Relaxed structures from a DFT study of the reaction O-H* + SiH3(NSi2H6) → O-SiH3* + disilazane (first ligand exchange) on hydroxylated monoclinic HfO2(-111), with 2.3 terminal OH and 2.3 bridging OH per nm²

They can include metastable forms and reference structures, such as a clean host or a free molecule. Learned potentials proposed many of the starting structures, and made any amorphous part.

A slab (H21Hf36NO78Si3), relaxed in r2SCAN+rVV10 with the first 45 atoms held:
139
Lattice="11.8704 0 0 -4.9449 11.0328 0 0 0 27.5" pbc="T T F"
H 5.751 0.775 6.004
H 0.148 4.439 6
H 6.411 8.122 6.001
O 6.536 0.742 6.556
O 0.933 4.409 6.553
O 7.196 8.091 6.554
H 7.313 2.317 6.789
H 1.708 5.995 6.787
H -3.897 9.674 6.787
O 7.827 3.063 7.194
O 2.221 6.74 7.193
O -3.384 10.418 7.194
O 10.59 0.437 7.717
O 4.985 4.115 7.717
O -0.62 7.793 7.717
O 4.18 0.523 7.891
O -1.425 4.201 7.891
O 4.84 7.878 7.891
O 1.743 1.992 8.309
Hf 9.5 2.307 8.263
O 8.008 5.67 8.308
Hf 3.895 5.984 8.263
O 2.403 9.348 8.307
Hf -1.71 9.662 8.263
Hf 6.26 0.164 8.485
O 8.253 0.694 8.528
Hf 3.756 2.563 8.468
Hf 0.655 3.841 8.484
O 2.648 4.372 8.528
Hf -1.849 6.241 8.467
Hf 6.92 7.519 8.484
O -2.957 8.05 8.527
Hf 4.416 9.918 8.467
Hf 0.508 0.409 8.787
Hf 6.774 4.087 8.787
Hf 1.168 7.764 8.787
O 5.817 2.115 9.188
O 0.213 5.793 9.187
O 6.478 9.47 9.187
O -0.555 2.245 9.378
O 5.71 5.923 9.378
O 0.105 9.6 9.378
O 8.502 3.201 9.728
O 2.897 6.879 9.728
O -2.708 10.556 9.728
O 3.698 2.769 10.435
O -1.908 6.445 10.434
O 4.362 10.123 10.435
O 6.613 0.149 10.787
O 1.008 3.824 10.789
O 7.276 7.504 10.79
O 0.208 0.299 10.94
O 6.469 3.976 10.938
O 0.865 7.657 10.941
Hf 5.49 1.977 11.295
Hf -0.118 5.657 11.299
Hf 6.155 9.332 11.296
Hf -0.268 2.277 11.546
Hf 5.998 5.955 11.546
O 4.222 0.415 11.609
O -1.382 4.088 11.616
O 4.887 7.769 11.613
Hf 0.391 9.635 11.557
O 9.626 1.679 11.677
O 4.022 5.359 11.676
Hf 2.907 7.173 11.748
O -1.584 9.037 11.688
Hf 8.51 3.492 11.752
Hf -2.696 10.851 11.753
Hf 8.362 0.119 11.984
Hf 2.755 3.798 11.985
Hf -2.844 7.469 11.993
O 2.435 9.152 12.349
O 1.772 1.794 12.36
O 8.031 5.467 12.357
O 7.231 1.948 12.506
O 1.633 5.631 12.5
O -3.971 9.307 12.511
O 4.549 3.004 12.849
O -1.063 6.667 12.848
O 5.214 10.357 12.851
O -0.279 2.534 13.579
O 5.981 6.216 13.58
O 0.391 9.924 13.583
O 8.798 3.51 13.915
O 3.214 7.201 13.914
O -2.398 10.889 13.935
O 2.421 3.672 14.084
O -3.185 7.328 14.09
O 3.094 11.02 14.082
Hf 1.472 1.686 14.51
Hf 7.732 5.351 14.508
Hf 2.136 9.041 14.491
O 5.593 1.396 14.773
Hf 7.589 1.923 14.809
Hf 4.493 3.22 14.81
O -0.005 5.065 14.755
Hf 1.985 5.618 14.794
Hf -1.117 6.882 14.83
O 6.265 8.751 14.77
Hf -3.611 9.282 14.799
Hf 5.159 10.568 14.813
O 0.906 7.458 14.94
O 0.247 0.098 15.009
Hf -1.266 3.468 15.034
O 6.507 3.771 15.01
Hf 5.009 7.147 15.043
Hf -0.605 10.834 15.075
O 9.666 1.569 15.417
O 4.05 5.249 15.421
O -1.526 8.908 15.369
O 3.256 1.695 15.566
O -2.358 5.311 15.56
O 3.927 9.018 15.57
O 0.419 2.722 16.11
O 6.688 6.388 16.105
O 1.114 10.047 16.091
H 0.921 3.465 16.517
H 7.217 7.125 16.505
H 1.627 10.798 16.495
O 7.316 1.318 16.74
O -3.827 8.687 16.736
O 1.684 5.158 16.77
H -0.701 6.644 17.029
H -2.97 8.613 17.171
H 8.117 1.28 17.269
H 2.499 5.096 17.276
H -1.218 10.814 17.331
H 1.276 7.897 17.798
Si -0.018 7.311 18.176
Si -0.757 10.245 18.649
N -1.081 8.556 18.789
H 0.675 10.564 18.799
H 0.097 6.257 19.211
H -2.875 6.713 19.28
H -1.571 10.96 19.661
Si -2.379 8 19.826
H -3.464 9.005 19.841
H -1.892 7.776 21.21

A slab (H21Hf36NO78Si3), relaxed in r2SCAN+rVV10 with the first 45 atoms held:
139
Lattice="11.8704 0 0 -4.9449 11.0328 0 0 0 27.5" pbc="T T F"
H 5.751 0.775 6.004
H 0.148 4.439 6
H 6.411 8.122 6.001
O 6.536 0.742 6.556
O 0.933 4.409 6.553
O 7.196 8.091 6.554
H 7.313 2.317 6.789
H 1.708 5.995 6.787
H -3.897 9.674 6.787
O 7.827 3.063 7.194
O 2.221 6.74 7.193
O -3.384 10.418 7.194
O 10.59 0.437 7.717
O 4.985 4.115 7.717
O -0.62 7.793 7.717
O 4.18 0.523 7.891
O -1.425 4.201 7.891
O 4.84 7.878 7.891
O 1.743 1.992 8.309
Hf 9.5 2.307 8.263
O 8.008 5.67 8.308
Hf 3.895 5.984 8.263
O 2.403 9.348 8.307
Hf -1.71 9.662 8.263
Hf 6.26 0.164 8.485
O 8.253 0.694 8.528
Hf 3.756 2.563 8.468
Hf 0.655 3.841 8.484
O 2.648 4.372 8.528
Hf -1.849 6.241 8.467
Hf 6.92 7.519 8.484
O -2.957 8.05 8.527
Hf 4.416 9.918 8.467
Hf 0.508 0.409 8.787
Hf 6.774 4.087 8.787
Hf 1.168 7.764 8.787
O 5.817 2.115 9.188
O 0.213 5.793 9.187
O 6.478 9.47 9.187
O -0.555 2.245 9.378
O 5.71 5.923 9.378
O 0.105 9.6 9.378
O 8.502 3.201 9.728
O 2.897 6.879 9.728
O -2.708 10.556 9.728
O 3.698 2.768 10.436
O -1.905 6.441 10.433
O 4.357 10.12 10.435
O 6.613 0.147 10.789
O 1.011 3.826 10.791
O 7.271 7.504 10.787
O 0.205 0.299 10.938
O 6.47 3.979 10.941
O 0.867 7.654 10.938
Hf 5.487 1.98 11.302
Hf -0.11 5.653 11.296
Hf 6.15 9.331 11.295
Hf -0.268 2.277 11.545
Hf 0.392 9.631 11.545
O 4.223 0.412 11.616
O -1.379 4.091 11.618
Hf 5.996 5.956 11.561
O 4.885 7.768 11.618
O 9.625 1.681 11.673
Hf 8.511 3.494 11.749
O 4.022 5.358 11.684
O -1.586 9.037 11.674
Hf -2.7 10.85 11.75
Hf 2.91 7.172 11.754
Hf 8.36 0.12 11.985
Hf 2.762 3.791 11.995
Hf -2.849 7.475 11.979
O 1.769 1.792 12.357
O 8.037 5.473 12.35
O 2.432 9.146 12.359
O 7.236 1.952 12.504
O 1.638 5.631 12.508
O -3.979 9.306 12.505
O -1.052 6.688 12.839
O 5.211 10.361 12.848
O 4.545 2.995 12.856
O -0.286 2.524 13.576
O 5.985 6.22 13.595
O 0.38 9.891 13.575
O 8.81 3.523 13.917
O 3.211 7.204 13.938
O -2.412 10.868 13.913
O 2.419 3.65 14.094
O -3.175 7.34 14.074
O 3.082 11.022 14.079
Hf 1.465 1.673 14.509
Hf 7.741 5.359 14.494
Hf 2.13 9.039 14.511
O -0.006 5.067 14.719
O 5.595 1.388 14.758
Hf 7.587 1.931 14.803
Hf 4.487 3.204 14.839
Hf 1.989 5.603 14.8
Hf -1.105 6.889 14.8
O 6.251 8.746 14.766
Hf -3.621 9.28 14.794
Hf 5.151 10.574 14.809
O 0.241 0.091 15.011
Hf -1.258 3.471 15.032
O 6.512 3.776 14.98
O 0.905 7.451 14.996
Hf -0.604 10.818 15.035
Hf 5 7.152 15.083
O 9.658 1.57 15.412
O 4.055 5.225 15.402
O -1.55 8.923 15.41
O 3.245 1.633 15.569
O -2.328 5.348 15.56
O 3.916 9.045 15.569
O 0.415 2.715 16.1
O 6.754 6.399 16.094
O 1.074 10.067 16.103
H 7.267 7.183 16.448
H 0.924 3.471 16.494
H 1.59 10.816 16.5
O 7.308 1.344 16.743
O 1.658 5.048 16.73
O 7.976 8.673 16.731
H 4.977 2.975 17.063
H 8.119 1.294 17.256
H 2.413 5.002 17.321
H 4.448 7.035 17.278
H -3.088 8.617 17.25
H 7.975 4.042 17.472
Si 4.843 3.566 18.424
Si 7.501 4.87 18.604
N 5.755 5.02 18.592
H 8.123 6.21 18.591
Si 4.998 6.565 18.599
H 3.408 3.853 18.658
H 5.948 7.604 19.041
H 5.336 2.519 19.348
H 3.783 6.517 19.447
H 7.888 4.163 19.853

A slab (H21Hf36NO78Si3), relaxed in r2SCAN+rVV10 with the first 45 atoms held:
139
Lattice="11.8704 0 0 -4.9449 11.0328 0 0 0 27.5" pbc="T T F"
H 5.751 0.775 6.004
H 0.148 4.439 6
H 6.411 8.122 6.001
O 6.536 0.742 6.556
O 0.933 4.409 6.553
O 7.196 8.091 6.554
H 7.313 2.317 6.789
H 1.708 5.995 6.787
H -3.897 9.674 6.787
O 7.827 3.063 7.194
O 2.221 6.74 7.193
O -3.384 10.418 7.194
O 10.59 0.437 7.717
O 4.985 4.115 7.717
O -0.62 7.793 7.717
O 4.18 0.523 7.891
O -1.425 4.201 7.891
O 4.84 7.878 7.891
O 1.743 1.992 8.309
Hf 9.5 2.307 8.263
O 8.008 5.67 8.308
Hf 3.895 5.984 8.263
O 2.403 9.348 8.307
Hf -1.71 9.662 8.263
Hf 6.26 0.164 8.485
O 8.253 0.694 8.528
Hf 3.756 2.563 8.468
Hf 0.655 3.841 8.484
O 2.648 4.372 8.528
Hf -1.849 6.241 8.467
Hf 6.92 7.519 8.484
O -2.957 8.05 8.527
Hf 4.416 9.918 8.467
Hf 0.508 0.409 8.787
Hf 6.774 4.087 8.787
Hf 1.168 7.764 8.787
O 5.817 2.115 9.188
O 0.213 5.793 9.187
O 6.478 9.47 9.187
O -0.555 2.245 9.378
O 5.71 5.923 9.378
O 0.105 9.6 9.378
O 8.502 3.201 9.728
O 2.897 6.879 9.728
O -2.708 10.556 9.728
O 3.699 2.769 10.436
O -1.906 6.443 10.434
O 4.359 10.121 10.434
O 6.614 0.149 10.786
O 1.007 3.827 10.791
O 7.275 7.502 10.788
O 0.205 0.302 10.939
O 6.47 3.975 10.939
O 0.866 7.654 10.939
Hf 5.491 1.978 11.297
Hf -0.117 5.656 11.301
Hf 6.152 9.331 11.295
Hf 5.997 5.954 11.544
Hf 0.394 9.632 11.545
O 4.225 0.414 11.614
Hf -0.27 2.28 11.554
O -1.382 4.089 11.617
O 4.885 7.767 11.616
O 9.626 1.679 11.679
O 4.019 5.358 11.675
O -1.583 9.038 11.679
Hf -2.699 10.852 11.749
Hf 8.513 3.49 11.753
Hf 2.906 7.171 11.753
Hf 8.361 0.117 11.987
Hf 2.754 3.798 11.988
Hf -2.843 7.474 11.987
O 1.768 1.798 12.353
O 8.033 5.467 12.355
O 2.433 9.147 12.356
O 7.235 1.949 12.509
O 1.631 5.629 12.51
O -3.973 9.31 12.5
O 5.21 10.356 12.846
O 4.55 3.006 12.85
O -1.054 6.679 12.851
O -0.283 2.545 13.59
O 5.976 6.207 13.578
O 0.388 9.901 13.573
O 8.809 3.511 13.93
O 3.206 7.197 13.923
O -2.403 10.881 13.915
O 2.427 3.663 14.09
O -3.185 7.344 14.076
O 3.087 11.012 14.084
Hf 1.475 1.676 14.501
Hf 7.731 5.354 14.494
Hf 2.134 9.037 14.51
O 6.257 8.74 14.748
O 5.601 1.395 14.752
Hf 7.595 1.92 14.813
Hf 4.496 3.21 14.813
O -0.009 5.065 14.774
Hf 1.983 5.607 14.809
Hf -1.112 6.902 14.828
Hf -3.619 9.283 14.794
Hf 5.156 10.561 14.809
O 0.244 0.09 14.991
O 6.51 3.768 15.015
Hf 5.006 7.141 15.043
O 0.908 7.454 14.976
Hf -0.595 10.823 15.034
Hf -1.263 3.466 15.071
O 9.67 1.548 15.411
O 4.053 5.243 15.425
O -1.547 8.934 15.397
O -2.358 5.357 15.524
O 3.267 1.661 15.57
O 3.924 9.015 15.577
O 0.455 2.68 16.092
O 6.696 6.385 16.101
O 1.074 10.057 16.097
H 0.963 3.413 16.511
H 7.215 7.138 16.491
H 1.593 10.809 16.498
O 7.308 1.28 16.737
O -3.887 8.693 16.727
O 1.689 5.09 16.77
H 8.702 3.534 17.132
H -0.753 6.736 17.178
H 8.116 1.202 17.252
H 2.489 5.065 17.303
H -3.08 8.683 17.251
H -0.776 4.273 17.487
Si -0.992 5.594 18.12
Si 8.296 4.138 18.428
H 6.856 4.474 18.424
N 9.242 5.571 18.688
H -0.039 5.792 19.237
H 7.211 7.156 19.285
H -2.404 8.087 19.305
H 8.562 3.104 19.462
Si 8.629 6.899 19.623
H 8.735 6.644 21.083

A slab (H21Hf36NO78Si3), relaxed in r2SCAN+rVV10 with the first 45 atoms held:
139
Lattice="11.8704 0 0 -4.9449 11.0328 0 0 0 27.5" pbc="T T F"
H 5.751 0.775 6.004
H 0.148 4.439 6
H 6.411 8.122 6.001
O 6.536 0.742 6.556
O 0.933 4.409 6.553
O 7.196 8.091 6.554
H 7.313 2.317 6.789
H 1.708 5.995 6.787
H -3.897 9.674 6.787
O 7.827 3.063 7.194
O 2.221 6.74 7.193
O -3.384 10.418 7.194
O 10.59 0.437 7.717
O 4.985 4.115 7.717
O -0.62 7.793 7.717
O 4.18 0.523 7.891
O -1.425 4.201 7.891
O 4.84 7.878 7.891
O 1.743 1.992 8.309
Hf 9.5 2.307 8.263
O 8.008 5.67 8.308
Hf 3.895 5.984 8.263
O 2.403 9.348 8.307
Hf -1.71 9.662 8.263
Hf 6.26 0.164 8.485
O 8.253 0.694 8.528
Hf 3.756 2.563 8.468
Hf 0.655 3.841 8.484
O 2.648 4.372 8.528
Hf -1.849 6.241 8.467
Hf 6.92 7.519 8.484
O -2.957 8.05 8.527
Hf 4.416 9.918 8.467
Hf 0.508 0.409 8.787
Hf 6.774 4.087 8.787
Hf 1.168 7.764 8.787
O 5.817 2.116 9.188
O 0.213 5.793 9.187
O 6.478 9.47 9.187
O -0.556 2.245 9.378
O 5.71 5.923 9.378
O 0.104 9.6 9.378
O 8.502 3.201 9.728
O 2.897 6.879 9.728
O -2.708 10.556 9.728
O 3.698 2.769 10.435
O -1.908 6.444 10.434
O 4.362 10.123 10.435
O 6.613 0.149 10.786
O 1.007 3.824 10.789
O 7.277 7.504 10.79
O 0.207 0.299 10.94
O 6.47 3.976 10.938
O 0.865 7.657 10.941
Hf 5.49 1.977 11.295
Hf -0.118 5.657 11.3
Hf 6.155 9.332 11.296
Hf -0.267 2.277 11.546
Hf 5.998 5.955 11.546
O 4.221 0.414 11.608
O -1.382 4.088 11.616
O 4.887 7.769 11.612
Hf 0.391 9.635 11.557
O 9.625 1.679 11.676
O 4.021 5.359 11.675
Hf 2.907 7.173 11.748
O -1.584 9.037 11.687
Hf 8.51 3.492 11.752
Hf -2.696 10.85 11.753
Hf 8.361 0.119 11.983
Hf 2.755 3.798 11.985
Hf -2.844 7.469 11.993
O 2.434 9.152 12.348
O 1.772 1.794 12.36
O 8.031 5.467 12.357
O 7.231 1.948 12.506
O 1.633 5.631 12.5
O -3.971 9.307 12.511
O 4.549 3.004 12.849
O -1.062 6.668 12.848
O 5.214 10.357 12.851
O -0.279 2.534 13.579
O 5.982 6.216 13.579
O 0.391 9.923 13.583
O 8.798 3.51 13.915
O 3.213 7.201 13.914
O -2.398 10.889 13.935
O 2.421 3.672 14.084
O -3.185 7.328 14.089
O 3.094 11.02 14.082
Hf 1.472 1.686 14.51
Hf 7.732 5.351 14.508
Hf 2.137 9.041 14.491
O 5.593 1.396 14.773
Hf 7.588 1.923 14.809
Hf 4.492 3.221 14.81
O -0.005 5.065 14.754
Hf 1.984 5.618 14.794
Hf -1.118 6.882 14.83
O 6.265 8.751 14.769
Hf -3.612 9.282 14.799
Hf 5.159 10.568 14.813
O 0.906 7.458 14.94
O 0.247 0.098 15.009
Hf -1.266 3.467 15.034
O 6.507 3.771 15.01
Hf 5.009 7.147 15.042
Hf -0.605 10.833 15.075
O 9.666 1.569 15.417
O 4.049 5.249 15.421
O -1.526 8.908 15.369
O 3.256 1.695 15.566
O -2.358 5.311 15.561
O 3.927 9.018 15.57
O 0.419 2.722 16.11
O 6.688 6.388 16.104
O 1.114 10.047 16.091
H 0.921 3.465 16.517
H 7.217 7.125 16.504
H 1.627 10.797 16.495
O 7.316 1.319 16.74
O -3.828 8.686 16.735
O 1.683 5.159 16.77
H -0.7 6.642 17.028
H -2.971 8.614 17.171
H 8.118 1.282 17.269
H 2.498 5.096 17.276
H -1.219 10.812 17.333
H 1.275 7.898 17.797
Si -0.018 7.31 18.175
Si -0.76 10.243 18.65
N -1.083 8.553 18.788
H 0.672 10.563 18.803
H 0.098 6.256 19.21
H -2.867 6.703 19.287
H -1.576 10.955 19.662
Si -2.379 7.996 19.826
H -3.47 8.994 19.834
H -1.894 7.782 21.213

A slab (H12Hf36O78), relaxed in r2SCAN+rVV10 with the first 45 atoms held:
126
Lattice="11.8704 0 0 -4.9449 11.0328 0 0 0 27.5" pbc="T T F"
H 5.751 0.775 6.004
H 0.148 4.439 6
H 6.411 8.122 6.001
O 6.536 0.742 6.556
O 0.933 4.409 6.553
O 7.196 8.091 6.554
H 7.313 2.317 6.789
H 1.708 5.995 6.787
H -3.897 9.674 6.787
O 7.827 3.063 7.194
O 2.221 6.74 7.193
O -3.384 10.418 7.194
O 10.59 0.437 7.717
O 4.985 4.115 7.717
O -0.62 7.793 7.717
O 4.18 0.523 7.891
O -1.425 4.201 7.891
O 4.84 7.878 7.891
O 1.743 1.992 8.309
Hf 9.5 2.307 8.263
O 8.008 5.67 8.308
Hf 3.895 5.984 8.263
O 2.403 9.348 8.307
Hf -1.71 9.662 8.263
Hf 6.26 0.164 8.485
O 8.253 0.694 8.528
Hf 3.756 2.563 8.468
Hf 0.655 3.841 8.484
O 2.648 4.372 8.528
Hf -1.849 6.241 8.467
Hf 6.92 7.519 8.484
O -2.957 8.05 8.527
Hf 4.416 9.918 8.467
Hf 0.508 0.409 8.787
Hf 6.774 4.087 8.787
Hf 1.168 7.764 8.787
O 5.817 2.116 9.188
O 0.213 5.793 9.187
O 6.478 9.47 9.187
O -0.556 2.245 9.378
O 5.71 5.923 9.378
O 0.104 9.6 9.378
O 8.502 3.201 9.728
O 2.897 6.879 9.728
O -2.708 10.556 9.728
O 3.698 2.766 10.436
O -1.907 6.443 10.435
O 4.358 10.121 10.435
O 6.613 0.148 10.787
O 1.007 3.825 10.787
O 7.273 7.503 10.788
O 0.205 0.299 10.938
O 6.471 3.977 10.938
O 0.866 7.655 10.939
Hf 5.491 1.977 11.297
Hf -0.114 5.654 11.296
Hf 6.151 9.332 11.297
Hf -0.268 2.276 11.547
Hf 5.997 5.953 11.547
Hf 0.393 9.631 11.547
O 4.225 0.413 11.62
O -1.38 4.091 11.62
O 4.885 7.769 11.621
O 9.625 1.682 11.677
O 4.02 5.359 11.676
O -1.585 9.037 11.678
Hf 8.511 3.495 11.752
Hf 2.906 7.172 11.753
Hf -2.698 10.851 11.752
Hf 8.36 0.119 11.986
Hf 2.755 3.796 11.987
Hf -2.849 7.473 11.986
O 1.77 1.793 12.358
O 8.035 5.47 12.357
O 2.43 9.148 12.358
O 7.236 1.951 12.504
O 1.632 5.628 12.503
O -3.973 9.307 12.504
O 4.551 3.009 12.848
O -1.054 6.685 12.847
O 5.211 10.365 12.846
O -0.279 2.532 13.579
O 5.985 6.209 13.578
O 0.381 9.889 13.578
O 8.802 3.522 13.924
O 3.196 7.2 13.924
O -2.407 10.879 13.924
O 2.425 3.658 14.085
O -3.182 7.335 14.083
O 3.085 11.013 14.084
Hf 1.47 1.679 14.515
Hf 7.735 5.358 14.514
Hf 2.13 9.034 14.515
O 5.594 1.391 14.739
O -0.01 5.068 14.74
O 6.254 8.745 14.735
Hf 7.59 1.925 14.807
Hf 4.493 3.211 14.812
Hf 1.985 5.603 14.807
Hf -1.111 6.888 14.811
Hf -3.62 9.281 14.803
Hf 5.153 10.566 14.811
O 0.241 0.093 15.004
Hf -1.259 3.466 15.037
O 6.507 3.772 15.006
Hf 5.007 7.144 15.037
O 0.901 7.449 15.007
Hf -0.599 10.821 15.038
O 9.663 1.566 15.407
O 4.058 5.245 15.406
O -1.548 8.921 15.405
O 3.262 1.663 15.574
O -2.342 5.341 15.574
O 3.924 9.018 15.574
O 0.418 2.713 16.1
O 6.683 6.393 16.098
O 1.079 10.067 16.099
H 0.933 3.463 16.503
H 7.197 7.146 16.495
H 1.594 10.817 16.503
O 7.303 1.333 16.732
O 1.696 5.013 16.732
O 7.957 8.691 16.728
H 8.088 1.295 17.284
H 2.479 4.975 17.288
H -3.133 8.642 17.287

A slab (H14Hf36O78Si), relaxed in r2SCAN+rVV10 with the first 45 atoms held:
129
Lattice="11.8704 0 0 -4.9449 11.0328 0 0 0 27.5" pbc="T T F"
H 5.751 0.775 6.004
H 0.148 4.439 6
H 6.411 8.122 6.001
O 6.536 0.742 6.556
O 0.933 4.409 6.553
O 7.196 8.091 6.554
H 7.313 2.317 6.789
H 1.708 5.995 6.787
H -3.897 9.674 6.787
O 7.827 3.063 7.194
O 2.221 6.74 7.193
O -3.384 10.418 7.194
O 10.59 0.437 7.717
O 4.985 4.115 7.717
O -0.62 7.793 7.717
O 4.18 0.523 7.891
O -1.425 4.201 7.891
O 4.84 7.878 7.891
O 1.743 1.992 8.309
Hf 9.5 2.307 8.263
O 8.008 5.67 8.308
Hf 3.895 5.984 8.263
O 2.403 9.348 8.307
Hf -1.71 9.662 8.263
Hf 6.26 0.164 8.485
O 8.253 0.694 8.528
Hf 3.756 2.563 8.468
Hf 0.655 3.841 8.484
O 2.648 4.372 8.528
Hf -1.849 6.241 8.467
Hf 6.92 7.519 8.484
O -2.957 8.05 8.527
Hf 4.416 9.918 8.467
Hf 0.508 0.409 8.787
Hf 6.774 4.087 8.787
Hf 1.168 7.764 8.787
O 5.817 2.115 9.188
O 0.213 5.793 9.187
O 6.478 9.47 9.187
O -0.555 2.245 9.378
O 5.71 5.923 9.378
O 0.105 9.6 9.378
O 8.502 3.201 9.728
O 2.897 6.879 9.728
O -2.708 10.556 9.728
O 3.702 2.769 10.434
O -1.906 6.453 10.435
O 4.36 10.123 10.437
O 6.617 0.147 10.79
O 1.009 3.828 10.783
O 7.274 7.506 10.794
O 0.205 0.299 10.941
O 6.473 3.977 10.94
O 0.863 7.655 10.939
Hf 5.495 1.976 11.297
Hf -0.116 5.655 11.295
Hf 6.146 9.336 11.306
Hf -0.267 2.279 11.544
Hf 5.999 5.956 11.547
Hf 0.393 9.634 11.547
O 4.224 0.414 11.607
O -1.384 4.091 11.602
O 4.885 7.765 11.619
O 9.629 1.678 11.686
O 4.022 5.36 11.676
O -1.585 9.037 11.683
Hf -2.697 10.854 11.748
Hf 8.513 3.491 11.75
Hf 2.904 7.171 11.751
Hf 8.368 0.112 11.999
Hf 2.757 3.799 11.982
Hf -2.85 7.474 11.992
O 1.774 1.799 12.347
O 8.04 5.471 12.356
O 2.428 9.146 12.359
O 7.239 1.947 12.509
O 1.628 5.628 12.501
O -3.971 9.31 12.513
O 4.553 3.005 12.848
O -1.065 6.675 12.853
O 5.201 10.338 12.863
O -0.268 2.573 13.567
O 5.995 6.211 13.582
O 0.386 9.909 13.576
O 8.806 3.529 13.919
O 3.199 7.191 13.914
O -2.393 10.892 13.916
O 2.433 3.667 14.08
O -3.198 7.334 14.106
O 3.087 11.01 14.099
Hf 1.478 1.698 14.497
Hf 7.747 5.348 14.501
Hf 2.126 9.032 14.51
O 5.598 1.393 14.751
Hf 7.594 1.926 14.809
Hf 4.498 3.213 14.811
O -0.005 5.072 14.757
Hf 1.986 5.603 14.81
Hf -1.112 6.888 14.816
O 6.267 8.741 14.776
Hf -3.597 9.309 14.781
O 0.237 0.121 14.903
Hf 5.148 10.565 14.852
Hf -1.255 3.47 15.039
O 6.512 3.772 15.005
Hf 4.998 7.149 15.026
O 0.903 7.448 15
Hf -0.594 10.825 15.046
O 9.667 1.578 15.399
O 4.066 5.249 15.411
O -1.546 8.906 15.354
O 3.265 1.669 15.571
O -2.346 5.337 15.579
O 3.907 8.988 15.564
O 0.421 2.704 16.097
O 6.679 6.367 16.121
O 1.077 10.063 16.102
H 0.937 3.448 16.507
H 1.595 10.809 16.507
H 7.206 7.019 16.604
O 7.317 1.327 16.733
O 1.71 5.005 16.734
O -3.859 9.209 16.795
H 5.706 10.38 17.074
H 8.106 1.281 17.279
H 2.497 4.968 17.283
Si 7.01 10.012 17.768
H 0.637 0.266 18.25
H 6.57 9.167 18.907

A slab (H14Hf36O78Si), relaxed in r2SCAN+rVV10 with the first 45 atoms held:
129
Lattice="11.8704 0 0 -4.9449 11.0328 0 0 0 27.5" pbc="T T F"
H 5.751 0.775 6.004
H 0.148 4.439 6
H 6.411 8.122 6.001
O 6.536 0.742 6.556
O 0.933 4.409 6.553
O 7.196 8.091 6.554
H 7.313 2.317 6.789
H 1.708 5.995 6.787
H -3.897 9.674 6.787
O 7.827 3.063 7.194
O 2.221 6.74 7.193
O -3.384 10.418 7.194
O 10.59 0.437 7.717
O 4.985 4.115 7.717
O -0.62 7.793 7.717
O 4.18 0.523 7.891
O -1.425 4.201 7.891
O 4.84 7.878 7.891
O 1.743 1.992 8.309
Hf 9.5 2.307 8.263
O 8.008 5.67 8.308
Hf 3.895 5.984 8.263
O 2.403 9.348 8.307
Hf -1.71 9.662 8.263
Hf 6.26 0.164 8.485
O 8.253 0.694 8.528
Hf 3.756 2.563 8.468
Hf 0.655 3.841 8.484
O 2.648 4.372 8.528
Hf -1.849 6.241 8.467
Hf 6.92 7.519 8.484
O -2.957 8.05 8.527
Hf 4.416 9.918 8.467
Hf 0.508 0.409 8.787
Hf 6.774 4.087 8.787
Hf 1.168 7.764 8.787
O 5.817 2.115 9.188
O 0.213 5.793 9.187
O 6.478 9.47 9.187
O -0.555 2.245 9.378
O 5.71 5.923 9.378
O 0.105 9.6 9.378
O 8.502 3.201 9.728
O 2.897 6.879 9.728
O -2.708 10.556 9.728
O 3.703 2.772 10.433
O -1.906 6.457 10.435
O 4.362 10.126 10.436
O 6.618 0.146 10.79
O 1.009 3.83 10.782
O 7.276 7.507 10.793
O 0.205 0.298 10.943
O 6.473 3.978 10.941
O 0.863 7.656 10.939
Hf 5.495 1.976 11.297
Hf -0.116 5.657 11.294
Hf 6.148 9.335 11.304
Hf -0.265 2.281 11.543
Hf 5.998 5.958 11.548
Hf 0.393 9.635 11.548
O 4.223 0.414 11.601
O -1.385 4.092 11.594
O 4.884 7.764 11.607
O 9.633 1.676 11.694
Hf 8.514 3.491 11.749
O 4.025 5.36 11.683
O -1.586 9.037 11.686
Hf -2.698 10.853 11.75
Hf 2.905 7.172 11.752
Hf 8.368 0.109 11.997
Hf 2.757 3.801 11.98
Hf -2.851 7.476 11.996
O 1.775 1.801 12.344
O 8.039 5.472 12.354
O 2.428 9.145 12.358
O 7.24 1.948 12.506
O 1.628 5.631 12.502
O -3.974 9.308 12.519
O 4.55 3.001 12.846
O -1.067 6.673 12.854
O 5.194 10.315 12.866
O -0.26 2.594 13.563
O 6 6.239 13.585
O 0.388 9.914 13.577
O 8.813 3.531 13.915
O 3.207 7.193 13.916
O -2.381 10.896 13.914
O 2.436 3.671 14.078
O -3.196 7.341 14.111
O 3.087 11.015 14.097
Hf 1.481 1.701 14.491
Hf 7.752 5.349 14.494
Hf 2.13 9.035 14.509
O 0.232 0.129 14.845
O 5.6 1.395 14.753
Hf 7.595 1.929 14.803
Hf 4.499 3.214 14.809
O -0.003 5.076 14.765
Hf 1.988 5.606 14.811
Hf -1.11 6.892 14.817
Hf -3.588 9.322 14.791
Hf 5.149 10.575 14.849
O 6.281 8.747 14.853
Hf -1.251 3.473 15.038
O 6.512 3.772 14.981
Hf 4.999 7.148 15.043
O 0.907 7.451 14.997
Hf -0.59 10.828 15.05
O 9.67 1.581 15.393
O 4.068 5.251 15.414
O -1.539 8.907 15.355
O 3.267 1.672 15.57
O -2.346 5.339 15.58
O 3.907 8.994 15.563
O 0.422 2.698 16.097
O 6.676 6.317 16.117
O 1.084 10.065 16.104
H 0.94 3.441 16.507
H 1.601 10.81 16.508
O 7.322 1.341 16.732
O 1.715 5.002 16.734
H 7.197 6.91 16.672
O -3.804 9.318 16.812
H 5.774 10.543 17.05
H 8.113 1.298 17.275
H 2.505 4.963 17.279
Si 6.787 9.64 17.729
H 6.008 8.409 18.05
H 7.138 10.351 18.979
